Relaxed point defects in Ag2ZnIn2S5 (Cm)

Each is one defect in a periodic cell, named by the atoms that it adds and removes. Nearby atoms may have rearranged, and its site needn't be the most stable one. Unless it was free, the lattice is the bulk crystal's, which may come from another functional.

One Zn vacancy (Ag12In12S30Zn5, net moment 1 μB), relaxed in r2SCAN:
59
Lattice="-3.2264 0 11.2435 0 -11.9528 0 7.2597 17.9293 11.2231" pbc="T T T"
Ag -0.028 -7.855 0.108
Ag -0.028 -4.098 0.108
Ag -0.015 0 0.067
S -0.395 -9.927 1.503
S -0.395 -2.026 1.503
In 1.189 -5.976 3.355
In 1.201 -2.01 3.409
In 1.201 2.01 3.409
S 0.797 -7.955 4.827
S 0.797 -3.998 4.827
S 0.794 0 4.815
Ag 2.454 -4 6.717
Ag 2.482 0 6.714
Ag 2.454 4 6.717
S -1.996 -9.946 7.135
S -1.976 -5.976 7.129
S -1.996 -2.006 7.135
S 1.943 -2.001 8.226
S 1.943 2.001 8.226
S 1.943 5.976 8.259
In -0.421 -5.976 9.047
In -0.412 -1.989 9.036
In -0.412 1.989 9.036
S 5.86 5.976 9.091
S 5.851 9.967 9.092
S 5.851 13.939 9.092
In 3.56 1.919 10.101
In 3.584 5.976 10.096
In 3.56 10.034 10.101
S -0.806 -7.974 10.47
S -0.806 -3.979 10.47
S -0.791 0 10.474
S 3.391 0 11.609
S 3.307 3.972 11.56
S 3.307 7.981 11.56
Ag 0.989 0 12.323
Ag 0.884 -3.966 12.374
Ag 0.884 3.966 12.374
S 6.779 11.953 12.82
Zn 4.679 3.942 13.569
Zn 4.679 8.011 13.569
S 0.336 -1.969 13.872
S 0.336 1.969 13.872
S 0.368 5.976 13.879
S 4.251 5.976 14.701
S 4.238 9.953 14.682
S 4.238 13.952 14.682
In 2.038 2.012 15.679
In 1.992 5.976 15.727
In 2.038 9.941 15.679
Ag 5.543 9.965 16.814
Ag 5.543 13.94 16.814
Ag 5.607 5.976 16.887
S 1.684 0 17.179
S 1.661 3.99 17.218
S 1.661 7.963 17.218
Zn 3.087 3.972 19.143
Zn 3.087 7.981 19.143
Zn 3.093 11.953 19.118
